Relaxed structures: P-3m1 SnS2(0001) on R-3c Al2O3(0001)

7 cells of SnS2(0001) on 4 of Al2O3(0001), with [1-540] along [1-210]; the film is strained by −2.0% and −2.0% in the plane and +2.1% along its normal. The learned potential PET-MAD placed the film on the substrate, for up to three pairs of terminations. DFT then relaxed up to 6 Å on each side of the interface, with the rest of the substrate held and the rest of the film rigid, and the same atoms of each slab alone.

The interface (64 Al, 96 O, 56 S and 28 Sn atoms), relaxed in r2SCAN+rVV10:
244
Lattice="9.4981 0 0 -4.7491 8.2256 0 0 0 53.76" pbc="T T F"
Al 0.001 2.742 7.249
Al 4.75 2.742 7.249
Al -2.374 6.855 7.249
Al 2.375 6.855 7.249
O 3.249 0.062 7.441
O 7.998 0.062 7.441
O 0.804 1.268 7.441
O 5.553 1.268 7.441
O 3.071 2.781 7.441
O 7.82 2.781 7.441
O 0.875 4.175 7.441
O 5.624 4.175 7.441
O -1.571 5.381 7.441
O 3.178 5.381 7.441
O 0.697 6.894 7.441
O 5.446 6.894 7.441
Al 2.375 1.37 8.324
Al 7.124 1.37 8.324
Al 0 5.483 8.324
Al 4.749 5.483 8.324
Al 0 0 8.587
Al 4.749 0 8.587
Al -2.374 4.112 8.587
Al 2.375 4.112 8.587
O 1.637 0.089 9.588
O 6.386 0.089 9.588
O 3.853 1.371 9.589
O 8.602 1.371 9.589
O 1.634 2.649 9.587
O 6.383 2.649 9.587
O -0.737 4.202 9.588
O 4.012 4.202 9.588
O 1.478 5.484 9.589
O 6.227 5.484 9.589
O -0.74 6.762 9.587
O 4.009 6.762 9.587
Al 0 2.741 10.463
Al 4.749 2.741 10.463
Al -2.375 6.854 10.463
Al 2.375 6.854 10.463
Al 2.374 1.371 10.919
Al 7.123 1.371 10.919
Al 0 5.484 10.919
Al 4.749 5.484 10.919
O 0.727 1.482 11.765
O 5.476 1.482 11.765
O -1.454 2.742 11.765
O 3.295 2.742 11.765
O 0.727 4.001 11.765
O 5.476 4.001 11.765
O -1.647 5.595 11.765
O 3.102 5.595 11.765
O -3.829 6.855 11.765
O 0.92 6.855 11.765
O -1.647 8.114 11.765
O 3.102 8.114 11.765
Al 0 0 12.603
Al 4.749 0 12.603
Al -2.375 4.113 12.603
Al 2.375 4.113 12.603
Al 0 2.742 13.086
Al 4.749 2.742 13.086
Al -2.375 6.855 13.086
Al 2.374 6.855 13.086
O 1.454 0 13.924
O 6.203 0 13.924
O -0.727 1.26 13.924
O 4.022 1.26 13.924
O 1.647 2.853 13.924
O 6.396 2.853 13.924
O -0.92 4.113 13.924
O 3.829 4.113 13.924
O -3.102 5.372 13.924
O 1.647 5.372 13.924
O -0.727 6.966 13.924
O 4.022 6.966 13.924
Al 2.374 1.371 14.762
Al 7.124 1.371 14.762
Al 0 5.484 14.762
Al 4.749 5.484 14.762
Al 0 0 15.244
Al 4.749 0 15.244
Al -2.375 4.113 15.244
Al 2.375 4.113 15.244
O 3.102 0.111 16.083
O 7.851 0.111 16.083
O 0.92 1.371 16.083
O 5.669 1.371 16.083
O 3.102 2.631 16.083
O 7.851 2.631 16.083
O 0.727 4.224 16.083
O 5.476 4.224 16.083
O -1.454 5.484 16.083
O 3.295 5.484 16.083
O 0.727 6.743 16.083
O 5.476 6.743 16.083
Al 0 2.742 16.921
Al 4.749 2.742 16.921
Al -2.375 6.855 16.921
Al 2.374 6.855 16.921
Al 2.374 1.371 17.403
Al 7.124 1.371 17.403
Al 0 5.484 17.403
Al 4.749 5.484 17.403
O -0.727 1.482 18.241
O 4.022 1.482 18.241
O 1.454 2.742 18.241
O 6.203 2.742 18.241
O -0.727 4.001 18.241
O 4.022 4.001 18.241
O -3.102 5.595 18.241
O 1.647 5.595 18.241
O -0.92 6.855 18.241
O 3.829 6.855 18.241
O -3.102 8.114 18.241
O 1.647 8.114 18.241
Al 0 0 19.07
Al -2.367 4.112 19.092
Al 2.371 4.119 19.092
Al -0.004 8.22 19.092
Al 4.749 2.742 19.531
Al 0 2.744 19.556
Al -2.372 6.854 19.555
Al 2.373 6.853 19.555
O 3.281 0.002 20.415
O 8.021 0.006 20.395
O 0.744 1.276 20.395
O 5.483 1.293 20.442
O 3.127 2.831 20.442
O 7.856 2.841 20.415
O 0.904 4.12 20.423
O 5.638 4.102 20.442
O -1.633 5.383 20.423
O 3.11 5.383 20.415
O 0.73 6.948 20.423
O 5.482 6.943 20.395
Al 2.363 1.367 21.412
Al 7.133 1.363 21.412
Al 0 5.484 21.438
Al 4.752 5.496 21.411
Al 0 0.001 21.639
Al -2.358 4.12 21.697
Al 2.36 4.123 21.697
Al -0.001 8.209 21.697
O 1.556 0.112 22.527
O 8.623 1.292 22.527
O 4.069 6.822 22.526
O 6.33 0.079 22.569
O 3.867 1.298 22.579
O 1.652 2.705 22.57
Al 4.749 2.742 22.598
O 6.441 2.7 22.579
O -0.793 4.199 22.59
O 3.94 4.228 22.579
O 1.51 5.439 22.59
O 6.265 5.443 22.569
O -0.715 6.813 22.59
Al -0.019 2.712 22.876
Al -2.39 6.887 22.871
Al 2.411 6.853 22.868
S -0.62 2.057 25.439
S 3.305 6.659 25.441
S -2.643 7.759 25.441
S 5.439 0.8 25.485
S 2.736 3.139 25.485
S 6.113 4.311 25.485
S 0.014 5.492 25.514
Sn 0.015 0.008 26.829
Sn 3.438 1.2 26.964
Sn 6.769 2.379 26.963
Sn 0.712 3.558 27.009
Sn 4.082 4.674 26.964
Sn -2.01 5.855 27.009
Sn 1.341 7.063 27.01
S 7.534 0.425 28.395
S 1.363 1.516 28.395
S 5.394 6.313 28.396
S 4.763 2.751 28.498
S -1.348 3.902 28.492
S 2.072 5.108 28.493
S -0.682 7.468 28.492
S 5.444 0.796 31.528
S -0.662 1.971 31.528
S 2.73 3.146 31.528
S 6.122 4.321 31.528
S 0.016 5.496 31.528
S 3.408 6.671 31.528
S -2.698 7.846 31.528
Sn 0.015 0.014 33.019
Sn 3.407 1.189 33.019
Sn 6.799 2.365 33.019
Sn 0.693 3.539 33.019
Sn 4.085 4.715 33.019
Sn -2.02 5.89 33.019
Sn 1.372 7.065 33.019
S 7.476 0.407 34.51
S 1.37 1.582 34.51
S 4.762 2.757 34.51
S -1.344 3.932 34.51
S 2.048 5.107 34.51
S 5.44 6.282 34.51
S -0.665 7.457 34.51
S 5.444 0.796 37.579
S -0.662 1.971 37.579
S 2.73 3.146 37.579
S 6.122 4.321 37.579
S 0.016 5.496 37.579
S 3.408 6.671 37.579
S -2.698 7.846 37.579
Sn 0.015 0.014 39.071
Sn 3.407 1.189 39.071
Sn 6.799 2.365 39.071
Sn 0.693 3.539 39.071
Sn 4.085 4.715 39.071
Sn -2.02 5.89 39.071
Sn 1.372 7.065 39.071
S 7.476 0.407 40.562
S 1.37 1.582 40.562
S 4.762 2.757 40.562
S -1.344 3.932 40.562
S 2.048 5.107 40.562
S 5.44 6.282 40.562
S -0.665 7.457 40.562
S 5.447 0.805 43.599
S -0.658 1.98 43.599
S 2.734 3.155 43.599
S 6.126 4.33 43.599
S 0.02 5.505 43.599
S 3.412 6.68 43.599
S -2.694 7.855 43.599
Sn 0.021 0.023 45.089
Sn 3.414 1.198 45.089
Sn 6.806 2.374 45.089
Sn 0.7 3.549 45.089
Sn 4.092 4.724 45.089
Sn -2.014 5.899 45.089
Sn 1.378 7.074 45.089
S 7.483 0.415 46.58
S 1.377 1.59 46.58
S 4.769 2.765 46.58
S -1.337 3.941 46.58
S 2.055 5.116 46.58
S 5.447 6.291 46.58
S -0.659 7.466 46.58

The strained slab of P-3m1 SnS2(0001) alone (56 S and 28 Sn atoms), relaxed in r2SCAN+rVV10:
84
Lattice="9.4981 0 0 -4.7491 8.2256 0 0 0 34.56" pbc="T T F"
S 5.455 0.799 6.746
S -0.651 1.974 6.745
S 2.741 3.149 6.745
S 6.133 4.324 6.745
S 0.028 5.499 6.744
S 3.42 6.673 6.745
S -2.687 7.85 6.746
Sn 0.028 0.016 8.235
Sn 3.421 1.192 8.236
Sn 6.813 2.366 8.235
Sn 0.707 3.541 8.236
Sn 4.1 4.716 8.236
Sn -2.006 5.892 8.235
Sn 1.386 7.067 8.235
S 7.491 0.407 9.725
S 1.384 1.581 9.726
S 4.778 2.756 9.726
S -1.33 3.932 9.725
S 2.064 5.108 9.724
S 5.456 6.282 9.725
S -0.65 7.457 9.725
S 5.451 0.8 12.764
S -0.655 1.975 12.764
S 2.737 3.15 12.764
S 6.129 4.325 12.764
S 0.023 5.5 12.764
S 3.415 6.675 12.764
S -2.691 7.85 12.764
Sn 0.022 0.018 14.255
Sn 3.414 1.193 14.255
Sn 6.806 2.368 14.255
Sn 0.7 3.543 14.255
Sn 4.093 4.718 14.255
Sn -2.013 5.894 14.255
Sn 1.379 7.069 14.255
S 7.483 0.411 15.746
S 1.377 1.586 15.746
S 4.769 2.761 15.746
S -1.337 3.936 15.746
S 2.055 5.111 15.746
S 5.447 6.286 15.746
S -0.659 7.461 15.746
S 5.451 0.8 18.815
S -0.655 1.975 18.815
S 2.737 3.15 18.815
S 6.129 4.325 18.815
S 0.023 5.5 18.815
S 3.415 6.675 18.815
S -2.691 7.85 18.815
Sn 0.022 0.018 20.307
Sn 3.414 1.193 20.307
Sn 6.806 2.368 20.307
Sn 0.7 3.543 20.307
Sn 4.093 4.718 20.307
Sn -2.013 5.894 20.307
Sn 1.379 7.069 20.307
S 7.483 0.411 21.798
S 1.377 1.586 21.798
S 4.769 2.761 21.798
S -1.337 3.936 21.798
S 2.055 5.111 21.798
S 5.447 6.286 21.798
S -0.659 7.461 21.798
S 5.455 0.809 24.835
S -0.651 1.984 24.835
S 2.741 3.159 24.835
S 6.133 4.334 24.835
S 0.027 5.509 24.835
S 3.419 6.684 24.835
S -2.687 7.859 24.835
Sn 0.028 0.027 26.325
Sn 3.421 1.202 26.325
Sn 6.813 2.377 26.325
Sn 0.707 3.552 26.325
Sn 4.099 4.728 26.325
Sn -2.007 5.903 26.325
Sn 1.385 7.078 26.325
S 7.49 0.419 27.816
S 1.384 1.594 27.816
S 4.776 2.769 27.816
S -1.33 3.944 27.816
S 2.062 5.12 27.816
S 5.454 6.295 27.816
S -0.652 7.47 27.816
